Relaxed surfaces of Ga2IrO6 (Pnnm)

Miller indices refer to the conventional cell with roughly a = 4.6 Å, b = 5.2 Å, c = 8.4 Å. A slab's termination, or an adsorbate's site, needn't be the most stable one. Unless it was free, the lattice is the bulk crystal's, which may come from another functional.

A (101) slab (16 Ga, 8 Ir and 48 O atoms), relaxed in RPBE:
72
Lattice="10.5137 0 0 5.2559 9.6651 0 0 0 21.6291" pbc="T T F"
O 6.208 1.856 7.227
O 11.465 1.856 7.227
O 6.935 6.689 7.227
O 12.192 6.689 7.227
O 3.541 2.798 7.838
O 8.798 2.798 7.838
O 4.345 7.631 7.838
O 9.602 7.631 7.838
Ga 2.62 1.123 8.359
Ga 7.877 1.123 8.359
Ga 5.267 5.956 8.357
Ga 10.524 5.956 8.357
O 6.129 4.277 8.488
O 11.386 4.277 8.488
O 7.013 9.109 8.489
O 12.27 9.109 8.489
Ir 5.281 2.48 8.647
Ir 10.537 2.48 8.647
Ir 7.863 7.312 8.648
Ir 13.12 7.312 8.648
O 4.44 0.725 8.971
O 9.697 0.725 8.971
O 3.446 5.558 8.97
O 8.703 5.558 8.97
Ga 2.596 3.937 9.636
Ga 7.853 3.937 9.636
Ga 5.29 8.769 9.636
Ga 10.547 8.769 9.636
O 1.714 2.17 9.718
O 6.971 2.17 9.718
O 6.172 7.001 9.718
O 11.429 7.001 9.718
O 4.394 3.192 10.269
O 9.651 3.192 10.269
O 8.749 8.025 10.269
O 14.006 8.025 10.269
O 7.023 4.444 11.36
O 12.28 4.444 11.36
O 6.12 9.277 11.36
O 11.377 9.277 11.36
O 3.545 0.634 11.912
O 8.802 0.634 11.912
O 4.343 5.468 11.912
O 9.599 5.468 11.912
Ga 5.224 3.7 11.993
Ga 10.481 3.7 11.993
Ga 7.919 8.532 11.993
Ga 13.176 8.532 11.993
O 6.076 2.079 12.658
O 11.333 2.079 12.658
O 7.068 6.912 12.659
O 12.325 6.912 12.659
Ir 5.235 0.324 12.982
Ir 10.492 0.324 12.982
Ir 7.909 5.157 12.981
Ir 13.166 5.157 12.981
O 3.502 3.36 13.14
O 8.758 3.36 13.14
O 9.643 8.192 13.141
O 14.9 8.192 13.141
Ga 2.639 1.681 13.27
Ga 7.896 1.681 13.27
Ga 5.248 6.513 13.272
Ga 10.505 6.513 13.272
O 1.718 0.006 13.791
O 6.975 0.006 13.791
O 6.17 4.839 13.792
O 11.427 4.839 13.792
O 4.308 0.948 14.402
O 9.564 0.948 14.402
O 3.58 5.78 14.402
O 8.837 5.78 14.402

A (101) slab with C added as an adsorbate (1 C, 16 Ga, 8 Ir and 48 O atoms, net moment 2.1 μB), relaxed in RPBE with the first 36 atoms held:
73
Lattice="10.5137 0 0 5.2559 9.6651 0 0 0 21.6291" pbc="T T F"
O 6.208 1.856 5.977
O 11.465 1.856 5.977
O 6.935 6.689 5.977
O 12.192 6.689 5.977
O 3.541 2.798 6.588
O 8.798 2.798 6.588
O 4.345 7.631 6.588
O 9.602 7.631 6.588
Ga 2.62 1.123 7.109
Ga 7.877 1.123 7.109
Ga 5.267 5.956 7.107
Ga 10.524 5.956 7.107
O 6.129 4.277 7.238
O 11.386 4.277 7.238
O 7.013 9.109 7.239
O 12.27 9.109 7.239
Ir 5.281 2.48 7.397
Ir 10.537 2.48 7.397
Ir 7.863 7.312 7.398
Ir 13.12 7.312 7.398
O 4.44 0.725 7.721
O 9.697 0.725 7.721
O 3.446 5.558 7.72
O 8.703 5.558 7.72
Ga 2.596 3.937 8.386
Ga 7.853 3.937 8.386
Ga 5.29 8.769 8.386
Ga 10.547 8.769 8.386
O 1.714 2.17 8.468
O 6.971 2.17 8.468
O 6.172 7.001 8.468
O 11.429 7.001 8.468
O 4.394 3.192 9.019
O 9.651 3.192 9.019
O 8.749 8.025 9.019
O 14.006 8.025 9.019
O 6.953 4.477 10.034
O 12.246 4.434 10.15
O 6.134 9.303 10.121
O 11.328 8.987 10.17
Ga 10.513 3.614 10.647
O 8.817 0.645 10.68
O 3.567 0.678 10.706
O 4.326 5.47 10.677
Ga 5.229 3.623 10.792
Ga 10.656 7.102 10.771
Ga 13.299 8.523 10.784
Ga 7.873 8.584 10.786
O 9.808 5.441 10.939
O 6.12 2.042 11.418
O 12.411 6.877 11.385
O 11.361 2.157 11.54
Ir 7.892 5.111 11.544
O 7.125 6.921 11.574
Ir 13.262 5.131 11.733
Ir 5.202 0.317 11.816
Ir 10.501 0.345 11.773
O 3.545 3.366 11.895
O 8.784 3.392 11.872
O 9.562 8.162 11.895
O 14.934 8.199 11.929
Ga 2.656 1.678 12.098
Ga 7.916 1.663 12.061
Ga 5.273 6.499 12.144
O 6.194 4.738 12.426
O 12.206 9.627 12.546
O 1.716 0.006 12.572
O 4.264 1.002 13.231
O 9.525 0.998 13.187
O 3.642 5.84 13.18
O 1.616 2.745 14.948
C 1.17 2.141 15.855
O 11.241 1.548 16.764

A (101) slab with H added as an adsorbate (16 Ga, 1 H, 8 Ir and 48 O atoms, net moment 0.9 μB), relaxed in RPBE with the first 36 atoms held:
73
Lattice="10.5137 0 0 5.2559 9.6651 0 0 0 21.6291" pbc="T T F"
O 6.208 1.856 5.977
O 11.465 1.856 5.977
O 6.935 6.689 5.977
O 12.192 6.689 5.977
O 3.541 2.798 6.588
O 8.798 2.798 6.588
O 4.345 7.631 6.588
O 9.602 7.631 6.588
Ga 2.62 1.123 7.109
Ga 7.877 1.123 7.109
Ga 5.267 5.956 7.107
Ga 10.524 5.956 7.107
O 6.129 4.277 7.238
O 11.386 4.277 7.238
O 7.013 9.109 7.239
O 12.27 9.109 7.239
Ir 5.281 2.48 7.397
Ir 10.537 2.48 7.397
Ir 7.863 7.312 7.398
Ir 13.12 7.312 7.398
O 4.44 0.725 7.721
O 9.697 0.725 7.721
O 3.446 5.558 7.72
O 8.703 5.558 7.72
Ga 2.596 3.937 8.386
Ga 7.853 3.937 8.386
Ga 5.29 8.769 8.386
Ga 10.547 8.769 8.386
O 1.714 2.17 8.468
O 6.971 2.17 8.468
O 6.172 7.001 8.468
O 11.429 7.001 8.468
O 4.394 3.192 9.019
O 9.651 3.192 9.019
O 8.749 8.025 9.019
O 14.006 8.025 9.019
O 12.236 4.441 10.072
O 7.031 4.452 10.113
O 6.128 9.289 10.1
O 11.382 9.274 10.113
O 3.553 0.637 10.656
O 8.799 0.644 10.658
Ga 5.244 3.707 10.74
Ga 10.45 3.685 10.747
O 4.333 5.469 10.685
O 9.608 5.476 10.679
Ga 7.916 8.534 10.749
Ga 13.179 8.538 10.743
O 6.077 2.085 11.407
O 11.34 2.083 11.402
O 7.06 6.916 11.427
O 12.354 6.934 11.471
Ir 13.128 5.124 11.646
Ir 5.237 0.328 11.733
Ir 10.495 0.33 11.72
Ir 7.915 5.168 11.74
O 3.506 3.375 11.94
O 8.761 3.364 11.895
O 9.644 8.198 11.898
O 14.912 8.21 11.871
Ga 2.646 1.68 12.015
Ga 7.897 1.685 12.021
Ga 10.519 6.525 12.038
Ga 5.228 6.516 12.058
O 1.723 0.006 12.532
O 6.174 4.84 12.545
O 11.437 4.828 12.534
O 6.975 0.022 12.552
O 9.575 0.959 13.144
O 4.304 0.96 13.151
O 8.844 5.779 13.165
O 3.658 5.877 13.262
H 3.972 5.12 13.792

A (101) slab with H added as an adsorbate (16 Ga, 1 H, 8 Ir and 48 O atoms, net moment 2 μB), relaxed in RPBE with the first 36 atoms held:
73
Lattice="10.5137 0 0 5.2559 9.6651 0 0 0 21.6291" pbc="T T F"
O 6.208 1.856 5.977
O 11.465 1.856 5.977
O 6.935 6.689 5.977
O 12.192 6.689 5.977
O 3.541 2.798 6.588
O 8.798 2.798 6.588
O 4.345 7.631 6.588
O 9.602 7.631 6.588
Ga 2.62 1.123 7.109
Ga 7.877 1.123 7.109
Ga 5.267 5.956 7.107
Ga 10.524 5.956 7.107
O 6.129 4.277 7.238
O 11.386 4.277 7.238
O 7.013 9.109 7.239
O 12.27 9.109 7.239
Ir 5.281 2.48 7.397
Ir 10.537 2.48 7.397
Ir 7.863 7.312 7.398
Ir 13.12 7.312 7.398
O 4.44 0.725 7.721
O 9.697 0.725 7.721
O 3.446 5.558 7.72
O 8.703 5.558 7.72
Ga 2.596 3.937 8.386
Ga 7.853 3.937 8.386
Ga 5.29 8.769 8.386
Ga 10.547 8.769 8.386
O 1.714 2.17 8.468
O 6.971 2.17 8.468
O 6.172 7.001 8.468
O 11.429 7.001 8.468
O 4.394 3.192 9.019
O 9.651 3.192 9.019
O 8.749 8.025 9.019
O 14.006 8.025 9.019
O 12.319 4.443 10.123
O 6.141 9.273 10.109
O 11.395 9.292 10.103
O 7.022 4.422 10.185
O 8.826 0.645 10.644
O 3.564 0.633 10.672
Ga 5.219 3.641 10.678
Ga 10.544 3.692 10.704
O 4.451 5.432 10.726
O 9.657 5.463 10.682
Ga 7.933 8.528 10.743
Ga 13.184 8.54 10.747
O 6.1 2.1 11.446
O 11.373 2.083 11.404
O 7.104 6.885 11.413
O 12.36 6.91 11.428
Ir 5.256 0.316 11.736
Ir 10.516 0.339 11.722
Ir 8.01 5.149 11.742
Ir 13.218 5.155 11.764
O 3.542 3.355 11.917
O 8.826 3.368 11.89
O 9.672 8.194 11.883
O 14.918 8.215 11.888
Ga 2.67 1.674 12.041
Ga 7.928 1.68 12.001
Ga 5.28 6.559 12.014
Ga 10.554 6.514 12.075
O 12.26 9.663 12.527
O 1.731 0.008 12.553
O 11.503 4.837 12.594
O 6.248 4.933 12.821
O 9.576 0.973 13.14
O 4.334 0.948 13.165
O 3.645 5.822 13.171
O 8.915 5.837 13.176
H 6.383 4.877 13.783

A (101) slab with OH added as an adsorbate (16 Ga, 1 H, 8 Ir and 49 O atoms, net moment 1.3 μB), relaxed in RPBE with the first 36 atoms held:
74
Lattice="10.5137 0 0 5.2559 9.6651 0 0 0 21.6291" pbc="T T F"
O 6.208 1.856 5.977
O 11.465 1.856 5.977
O 6.935 6.689 5.977
O 12.192 6.689 5.977
O 3.541 2.798 6.588
O 8.798 2.798 6.588
O 4.345 7.631 6.588
O 9.602 7.631 6.588
Ga 2.62 1.123 7.109
Ga 7.877 1.123 7.109
Ga 5.267 5.956 7.107
Ga 10.524 5.956 7.107
O 6.129 4.277 7.238
O 11.386 4.277 7.238
O 7.013 9.109 7.239
O 12.27 9.109 7.239
Ir 5.281 2.48 7.397
Ir 10.537 2.48 7.397
Ir 7.863 7.312 7.398
Ir 13.12 7.312 7.398
O 4.44 0.725 7.721
O 9.697 0.725 7.721
O 3.446 5.558 7.72
O 8.703 5.558 7.72
Ga 2.596 3.937 8.386
Ga 7.853 3.937 8.386
Ga 5.29 8.769 8.386
Ga 10.547 8.769 8.386
O 1.714 2.17 8.468
O 6.971 2.17 8.468
O 6.172 7.001 8.468
O 11.429 7.001 8.468
O 4.394 3.192 9.019
O 9.651 3.192 9.019
O 8.749 8.025 9.019
O 14.006 8.025 9.019
O 12.229 4.449 10.061
O 7.065 4.474 10.118
O 6.115 9.223 10.126
O 11.382 9.294 10.073
O 3.506 0.633 10.633
O 8.813 0.603 10.64
O 4.286 5.493 10.577
Ga 5.24 3.725 10.735
Ga 7.912 8.498 10.742
Ga 13.15 8.514 10.746
Ga 10.459 3.717 10.805
O 9.539 5.529 10.964
O 11.312 2.046 11.391
O 6.058 2.058 11.35
O 12.294 6.881 11.387
O 7.072 6.883 11.55
Ir 5.197 0.313 11.684
Ir 10.481 0.304 11.74
Ir 13.142 5.121 11.672
O 3.476 3.348 11.814
Ir 7.856 5.104 11.849
O 9.632 8.217 11.802
O 8.736 3.297 11.863
O 14.87 8.174 11.896
Ga 7.856 1.642 11.956
Ga 2.62 1.669 12.003
Ga 5.189 6.493 11.966
Ga 10.614 6.613 12.336
O 6.004 4.739 12.411
O 11.423 4.703 12.471
O 12.204 9.639 12.493
O 6.959 9.662 12.546
O 9.541 0.912 13.147
O 4.303 0.978 13.108
O 3.538 5.744 13.106
O 8.384 5.329 13.493
O 10.39 6.894 14.142
H 10.713 6.12 14.635

A (101) slab with OH added as an adsorbate (16 Ga, 1 H, 8 Ir and 49 O atoms, net moment 3.1 μB), relaxed in RPBE with the first 36 atoms held:
74
Lattice="10.5137 0 0 5.2559 9.6651 0 0 0 21.6291" pbc="T T F"
O 6.208 1.856 5.977
O 11.465 1.856 5.977
O 6.935 6.689 5.977
O 12.192 6.689 5.977
O 3.541 2.798 6.588
O 8.798 2.798 6.588
O 4.345 7.631 6.588
O 9.602 7.631 6.588
Ga 2.62 1.123 7.109
Ga 7.877 1.123 7.109
Ga 5.267 5.956 7.107
Ga 10.524 5.956 7.107
O 6.129 4.277 7.238
O 11.386 4.277 7.238
O 7.013 9.109 7.239
O 12.27 9.109 7.239
Ir 5.281 2.48 7.397
Ir 10.537 2.48 7.397
Ir 7.863 7.312 7.398
Ir 13.12 7.312 7.398
O 4.44 0.725 7.721
O 9.697 0.725 7.721
O 3.446 5.558 7.72
O 8.703 5.558 7.72
Ga 2.596 3.937 8.386
Ga 7.853 3.937 8.386
Ga 5.29 8.769 8.386
Ga 10.547 8.769 8.386
O 1.714 2.17 8.468
O 6.971 2.17 8.468
O 6.172 7.001 8.468
O 11.429 7.001 8.468
O 4.394 3.192 9.019
O 9.651 3.192 9.019
O 8.749 8.025 9.019
O 14.006 8.025 9.019
O 12.222 4.418 10.078
O 7.099 4.491 10.113
O 6.13 9.235 10.109
O 11.385 9.277 10.084
O 8.813 0.593 10.646
O 3.529 0.657 10.602
O 4.258 5.503 10.604
Ga 5.268 3.738 10.724
Ga 10.485 3.689 10.733
Ga 7.906 8.516 10.751
Ga 13.163 8.499 10.751
O 9.65 5.503 11.039
O 6.092 2.07 11.33
O 11.319 2.041 11.378
O 12.318 6.882 11.421
O 7.088 6.869 11.572
Ir 10.489 0.294 11.73
Ir 5.214 0.359 11.671
Ir 13.178 5.079 11.726
O 8.77 3.291 11.843
O 9.605 8.262 11.812
O 3.543 3.326 11.855
Ir 7.888 5.092 11.855
O 14.902 8.178 11.874
Ga 7.889 1.641 11.977
Ga 2.626 1.674 11.966
Ga 5.195 6.471 12.032
Ga 10.614 6.729 12.235
O 6.03 4.709 12.391
O 6.948 0.006 12.511
O 6.985 9.653 12.516
O 11.642 4.546 12.605
O 9.571 0.918 13.149
O 4.308 0.991 13.096
O 3.625 5.804 13.142
O 8.381 5.29 13.511
O 10.418 6.677 14.059
H 10.818 5.869 14.427

A (101) slab with O added as an adsorbate (16 Ga, 8 Ir and 49 O atoms, net moment 0.7 μB), relaxed in RPBE with the first 36 atoms held:
73
Lattice="10.5137 0 0 5.2559 9.6651 0 0 0 21.6291" pbc="T T F"
O 6.208 1.856 5.977
O 11.465 1.856 5.977
O 6.935 6.689 5.977
O 12.192 6.689 5.977
O 3.541 2.798 6.588
O 8.798 2.798 6.588
O 4.345 7.631 6.588
O 9.602 7.631 6.588
Ga 2.62 1.123 7.109
Ga 7.877 1.123 7.109
Ga 5.267 5.956 7.107
Ga 10.524 5.956 7.107
O 6.129 4.277 7.238
O 11.386 4.277 7.238
O 7.013 9.109 7.239
O 12.27 9.109 7.239
Ir 5.281 2.48 7.397
Ir 10.537 2.48 7.397
Ir 7.863 7.312 7.398
Ir 13.12 7.312 7.398
O 4.44 0.725 7.721
O 9.697 0.725 7.721
O 3.446 5.558 7.72
O 8.703 5.558 7.72
Ga 2.596 3.937 8.386
Ga 7.853 3.937 8.386
Ga 5.29 8.769 8.386
Ga 10.547 8.769 8.386
O 1.714 2.17 8.468
O 6.971 2.17 8.468
O 6.172 7.001 8.468
O 11.429 7.001 8.468
O 4.394 3.192 9.019
O 9.651 3.192 9.019
O 8.749 8.025 9.019
O 14.006 8.025 9.019
O 7.099 4.459 10.099
O 11.366 9.231 10.134
O 6.128 9.285 10.101
O 12.254 4.41 10.188
O 3.541 0.647 10.646
O 4.312 5.465 10.613
O 8.795 0.625 10.674
Ga 10.471 3.623 10.671
Ga 5.303 3.731 10.726
Ga 7.901 8.532 10.744
Ga 13.188 8.514 10.727
O 9.746 5.421 10.948
O 6.103 2.071 11.379
O 7.088 6.873 11.437
O 12.379 6.867 11.397
O 11.336 2.093 11.46
Ir 10.488 0.308 11.738
Ir 5.23 0.362 11.725
Ir 7.923 5.105 11.808
Ir 13.252 5.086 11.773
O 3.556 3.332 11.891
O 8.763 3.321 11.907
O 9.584 8.236 11.936
O 14.911 8.188 11.858
Ga 2.643 1.653 12.033
Ga 5.259 6.496 11.993
Ga 10.613 6.728 11.999
Ga 7.9 1.643 12.057
O 6.103 4.742 12.444
O 6.974 9.64 12.528
O 6.946 0.011 12.573
O 4.288 0.984 13.145
O 11.851 4.611 13.088
O 3.695 5.857 13.133
O 9.566 0.925 13.171
O 8.546 5.639 13.361
O 11.064 5.624 13.578

A (101) slab with O added as an adsorbate (16 Ga, 8 Ir and 49 O atoms, net moment 0.4 μB), relaxed in RPBE with the first 36 atoms held:
73
Lattice="10.5137 0 0 5.2559 9.6651 0 0 0 21.6291" pbc="T T F"
O 6.208 1.856 5.977
O 11.465 1.856 5.977
O 6.935 6.689 5.977
O 12.192 6.689 5.977
O 3.541 2.798 6.588
O 8.798 2.798 6.588
O 4.345 7.631 6.588
O 9.602 7.631 6.588
Ga 2.62 1.123 7.109
Ga 7.877 1.123 7.109
Ga 5.267 5.956 7.107
Ga 10.524 5.956 7.107
O 6.129 4.277 7.238
O 11.386 4.277 7.238
O 7.013 9.109 7.239
O 12.27 9.109 7.239
Ir 5.281 2.48 7.397
Ir 10.537 2.48 7.397
Ir 7.863 7.312 7.398
Ir 13.12 7.312 7.398
O 4.44 0.725 7.721
O 9.697 0.725 7.721
O 3.446 5.558 7.72
O 8.703 5.558 7.72
Ga 2.596 3.937 8.386
Ga 7.853 3.937 8.386
Ga 5.29 8.769 8.386
Ga 10.547 8.769 8.386
O 1.714 2.17 8.468
O 6.971 2.17 8.468
O 6.172 7.001 8.468
O 11.429 7.001 8.468
O 4.394 3.192 9.019
O 9.651 3.192 9.019
O 8.749 8.025 9.019
O 14.006 8.025 9.019
O 7.031 4.421 10.121
O 12.276 4.443 10.093
O 6.138 9.28 10.096
O 11.376 9.286 10.078
O 8.848 0.642 10.616
Ga 5.239 3.666 10.742
Ga 10.497 3.69 10.743
O 4.371 5.455 10.654
O 9.597 5.451 10.655
Ga 7.919 8.528 10.756
Ga 13.161 8.54 10.751
O 3.547 0.638 10.854
O 11.325 2.067 11.44
O 7.08 6.893 11.407
O 12.334 6.882 11.37
O 6.085 2.055 11.456
Ir 5.305 0.244 11.75
Ir 10.48 0.29 11.728
Ir 7.918 5.145 11.738
Ir 13.189 5.146 11.708
O 3.498 3.368 11.838
O 8.778 3.352 11.891
O 9.668 8.15 11.899
O 14.905 8.171 11.862
Ga 7.914 1.679 11.97
Ga 5.259 6.495 12.025
Ga 10.53 6.477 12.003
Ga 2.578 1.708 12.108
O 11.447 4.814 12.531
O 6.93 9.599 12.521
O 12.362 9.573 12.451
O 6.183 4.831 12.555
O 9.55 0.914 13.14
O 3.582 5.789 13.135
O 8.849 5.756 13.157
O 4.767 0.754 13.515
O 3.623 1.402 13.813

A (101) slab with CO added as an adsorbate (1 C, 16 Ga, 8 Ir and 49 O atoms, net moment 0.9 μB), relaxed in RPBE with the first 36 atoms held:
74
Lattice="10.5137 0 0 5.2559 9.6651 0 0 0 21.6291" pbc="T T F"
O 6.208 1.856 5.977
O 11.465 1.856 5.977
O 6.935 6.689 5.977
O 12.192 6.689 5.977
O 3.541 2.798 6.588
O 8.798 2.798 6.588
O 4.345 7.631 6.588
O 9.602 7.631 6.588
Ga 2.62 1.123 7.109
Ga 7.877 1.123 7.109
Ga 5.267 5.956 7.107
Ga 10.524 5.956 7.107
O 6.129 4.277 7.238
O 11.386 4.277 7.238
O 7.013 9.109 7.239
O 12.27 9.109 7.239
Ir 5.281 2.48 7.397
Ir 10.537 2.48 7.397
Ir 7.863 7.312 7.398
Ir 13.12 7.312 7.398
O 4.44 0.725 7.721
O 9.697 0.725 7.721
O 3.446 5.558 7.72
O 8.703 5.558 7.72
Ga 2.596 3.937 8.386
Ga 7.853 3.937 8.386
Ga 5.29 8.769 8.386
Ga 10.547 8.769 8.386
O 1.714 2.17 8.468
O 6.971 2.17 8.468
O 6.172 7.001 8.468
O 11.429 7.001 8.468
O 4.394 3.192 9.019
O 9.651 3.192 9.019
O 8.749 8.025 9.019
O 14.006 8.025 9.019
O 12.357 4.5 10.087
O 6.124 9.272 10.149
O 11.326 9.271 10.111
O 7.104 4.3 10.32
Ga 10.669 3.76 10.525
O 8.749 0.65 10.669
Ga 5.23 3.662 10.688
Ga 7.92 8.446 10.692
Ga 13.12 8.526 10.727
O 3.41 0.578 10.758
O 9.588 5.3 10.837
O 4.457 5.46 10.769
O 5.956 2.032 11.433
O 11.26 2.19 11.442
O 12.346 6.896 11.408
O 7.087 6.909 11.485
Ir 10.479 0.374 11.676
Ir 5.124 0.241 11.763
Ir 13.242 5.182 11.805
O 3.508 3.37 11.918
O 9.614 8.11 11.868
Ga 7.695 1.527 11.973
Ir 7.879 5.165 11.986
O 14.884 8.281 11.979
Ga 2.579 1.722 12.111
Ga 10.547 6.458 12.085
Ga 5.254 6.598 12.128
O 8.534 3.19 12.539
O 12.14 9.551 12.543
O 11.54 4.868 12.636
O 1.556 0.173 12.724
O 6.21 4.995 12.82
O 4.246 0.897 13.199
O 3.616 5.859 13.227
O 9.373 1.277 13.295
O 8.926 5.857 13.294
C 9.384 2.619 13.537
O 9.904 3.209 14.434

A (101) slab with CO added as an adsorbate (1 C, 16 Ga, 8 Ir and 49 O atoms, net moment 1 μB), relaxed in RPBE with the first 36 atoms held:
74
Lattice="10.5137 0 0 5.2559 9.6651 0 0 0 21.6291" pbc="T T F"
O 6.208 1.856 5.977
O 11.465 1.856 5.977
O 6.935 6.689 5.977
O 12.192 6.689 5.977
O 3.541 2.798 6.588
O 8.798 2.798 6.588
O 4.345 7.631 6.588
O 9.602 7.631 6.588
Ga 2.62 1.123 7.109
Ga 7.877 1.123 7.109
Ga 5.267 5.956 7.107
Ga 10.524 5.956 7.107
O 6.129 4.277 7.238
O 11.386 4.277 7.238
O 7.013 9.109 7.239
O 12.27 9.109 7.239
Ir 5.281 2.48 7.397
Ir 10.537 2.48 7.397
Ir 7.863 7.312 7.398
Ir 13.12 7.312 7.398
O 4.44 0.725 7.721
O 9.697 0.725 7.721
O 3.446 5.558 7.72
O 8.703 5.558 7.72
Ga 2.596 3.937 8.386
Ga 7.853 3.937 8.386
Ga 5.29 8.769 8.386
Ga 10.547 8.769 8.386
O 1.714 2.17 8.468
O 6.971 2.17 8.468
O 6.172 7.001 8.468
O 11.429 7.001 8.468
O 4.394 3.192 9.019
O 9.651 3.192 9.019
O 8.749 8.025 9.019
O 14.006 8.025 9.019
O 6.985 4.494 10.046
O 12.251 4.429 10.1
O 6.124 9.271 10.114
O 11.309 8.99 10.173
O 3.58 0.642 10.694
O 8.784 0.634 10.659
Ga 10.521 3.687 10.7
O 4.28 5.456 10.701
O 9.674 5.478 10.741
Ga 5.18 3.662 10.802
Ga 10.647 7.076 10.76
Ga 13.273 8.506 10.771
Ga 7.869 8.554 10.805
O 6.079 2.058 11.429
O 11.33 2.068 11.384
O 12.391 6.895 11.392
Ir 7.854 5.118 11.596
O 7.061 6.919 11.563
Ir 10.481 0.332 11.733
Ir 5.192 0.314 11.837
Ir 13.158 5.087 11.805
O 8.773 3.396 11.869
O 9.563 8.138 11.909
O 14.912 8.201 11.909
Ga 2.615 1.681 12.023
Ga 7.895 1.69 12.015
O 3.534 3.316 11.966
Ga 5.202 6.478 12.097
O 6.152 4.735 12.435
O 1.714 0.01 12.547
O 12.202 9.656 12.532
O 11.619 4.562 12.632
O 9.54 0.993 13.145
O 4.249 0.925 13.248
O 3.624 5.829 13.208
O 8.686 5.712 13.803
C 9.506 6.345 14.377
O 10.287 6.945 14.997

A (101) slab (24 Ga, 12 Ir and 72 O atoms), relaxed in r2SCAN:
108
Lattice="10.2792 0 0 5.1326 9.4685 0 0 0 25.3824" pbc="T T F"
O 6.057 9.232 7.249
O 11.197 9.232 7.249
O 6.813 4.497 7.25
O 11.953 4.497 7.25
O 3.408 0.729 7.876
O 8.547 0.729 7.876
O 4.327 5.463 7.877
O 9.467 5.463 7.877
O 6.029 2.142 8.436
O 11.169 2.142 8.436
Ga 5.198 3.787 8.358
Ga 10.337 3.787 8.358
O 6.844 6.875 8.436
O 11.983 6.875 8.436
Ga 7.672 8.521 8.357
Ga 12.811 8.521 8.357
Ir 5.156 0.386 8.653
Ir 10.295 0.386 8.653
Ir 7.719 5.121 8.655
Ir 12.859 5.121 8.655
O 3.43 3.403 8.962
O 8.57 3.403 8.962
O 9.44 8.137 8.961
O 14.58 8.137 8.961
Ga 2.566 1.787 9.49
Ga 7.705 1.787 9.49
Ga 5.168 6.521 9.49
Ga 10.307 6.521 9.49
O 1.674 0.058 9.712
O 6.813 0.058 9.712
O 6.061 4.792 9.713
O 11.201 4.792 9.713
O 4.317 1.129 10.233
O 9.456 1.129 10.233
O 3.419 5.863 10.234
O 8.558 5.863 10.234
O 1.72 2.363 11.128
O 6.86 2.363 11.128
O 6.014 7.097 11.129
O 11.154 7.097 11.129
Ga 5.146 1.639 11.917
Ga 10.286 1.639 11.917
O 4.291 3.451 11.884
O 9.431 3.451 11.884
Ga 7.729 6.373 11.918
Ga 12.868 6.373 11.918
O 8.583 8.184 11.883
O 13.722 8.184 11.883
O 0.855 0.001 12.458
O 5.995 0.001 12.458
O 6.883 4.735 12.46
O 12.022 4.735 12.46
Ir 2.584 3.027 12.691
Ir 7.724 3.027 12.691
Ir 5.15 7.761 12.691
Ir 10.29 7.761 12.691
O 3.425 1.319 12.922
O 8.565 1.319 12.922
O 4.312 6.053 12.924
O 9.452 6.053 12.924
O 6.017 2.603 13.499
O 11.156 2.603 13.499
Ga 5.161 4.415 13.466
Ga 10.301 4.415 13.466
O 6.858 7.339 13.5
O 11.997 7.339 13.5
Ga 7.711 9.15 13.464
Ga 12.851 9.15 13.464
O 3.448 3.692 14.254
O 8.587 3.692 14.254
O 9.426 8.426 14.254
O 14.565 8.426 14.254
O 1.749 0.191 15.149
O 6.889 0.191 15.149
O 5.991 4.925 15.15
O 11.13 4.925 15.15
O 4.246 1.262 15.67
O 9.386 1.262 15.67
O 3.494 5.996 15.671
O 8.634 5.996 15.671
Ga 2.602 4.267 15.892
Ga 7.742 4.267 15.892
Ga 5.133 9.002 15.892
Ga 10.273 9.002 15.892
O 1.738 2.651 16.421
O 6.877 2.651 16.421
O 6 7.386 16.422
O 11.14 7.386 16.422
Ir 2.588 0.934 16.727
Ir 7.728 0.933 16.727
Ir 5.152 5.668 16.729
Ir 10.292 5.668 16.729
O 4.278 3.912 16.947
O 9.418 3.912 16.947
O 8.596 8.648 16.946
O 13.736 8.648 16.946
Ga 5.11 2.268 17.024
Ga 10.25 2.268 17.024
Ga 7.768 7.002 17.025
Ga 12.908 7.002 17.025
O 0.84 0.591 17.506
O 5.98 0.591 17.506
O 6.9 5.325 17.506
O 12.039 5.325 17.506
O 3.495 1.557 18.132
O 8.634 1.557 18.132
O 4.243 6.291 18.133
O 9.383 6.291 18.133

A (112) slab (16 Ga, 8 Ir and 48 O atoms, net moment 1.8 μB), relaxed in r2SCAN:
72
Lattice="6.8424 0 0 0.8893 10.7334 0 0 0 26.0077" pbc="T T F"
O 4.769 10.671 6.989
O 3.833 5.007 7.717
O 6.101 6.59 7.702
O 6.364 4.059 8.353
O 6.095 0.563 8.635
O 4.097 2.106 8.593
Ir 4.279 0.091 8.651
Ir 5.116 5.38 8.821
O 5.353 8.872 8.938
Ga 5.959 2.395 9.006
Ga 6.791 7.722 9.068
O 3.418 10.37 9.343
Ga 3.556 8.447 9.602
O 3.722 6.616 9.668
O 1.532 8.352 9.685
Ga 3.115 3.032 9.822
O 6.267 6.252 10.15
O 1.801 4.313 10.266
O 4.41 4.276 10.315
O 6.495 2.323 10.745
O 4.463 0.318 10.767
O 2.295 1.951 11.056
Ga 3.049 5.574 11.235
Ga 2.609 0.11 11.353
O 3.426 8.864 11.452
O 1.472 10.488 11.468
Ir 1.527 8.583 11.725
Ir 1.013 3.258 11.795
O 1.58 6.652 11.83
Ga 5.93 0.834 11.86
Ga 6.431 6.299 12.048
O 6.475 8.282 12.03
O 4.439 6.272 12.389
O 6.549 4.491 12.519
O 2.404 4.156 12.729
O 4.526 2.221 12.829
O 0.231 2.172 13.145
O 2.631 0.173 13.303
O 6.221 10.652 13.499
O 1.517 8.826 13.631
Ga 6.381 8.818 13.935
O 6.317 6.747 14.079
Ir 4.006 1.133 14.198
Ga 6.063 3.557 14.179
O 4.398 8.438 14.194
Ir 4.453 6.502 14.288
O 4.5 4.592 14.53
O 2.566 6.257 14.545
Ga 2.477 4.258 14.664
Ga 2.906 9.509 14.765
O 2.715 2.404 14.948
O 5.365 2.09 15.257
O 0.639 4.089 15.285
O 0.654 0.088 15.686
O 3.292 0.063 15.746
O 6.562 8.846 15.837
Ga 1.95 1.309 16.209
O 4.463 6.732 16.321
O 2.262 8.481 16.346
Ga 2.432 6.656 16.427
O 2.578 4.742 16.671
Ga 6.045 7.376 16.936
Ga 5.952 1.985 16.983
O 0.647 6.237 17.118
Ir 0.84 9.731 17.184
O 0.978 2.256 17.418
O 5.85 3.816 17.387
Ir 0.826 4.277 17.375
O 5.548 0.326 17.652
O 6.635 8.562 18.286
O 2.132 10.095 18.267
O 1.256 4.403 19.033
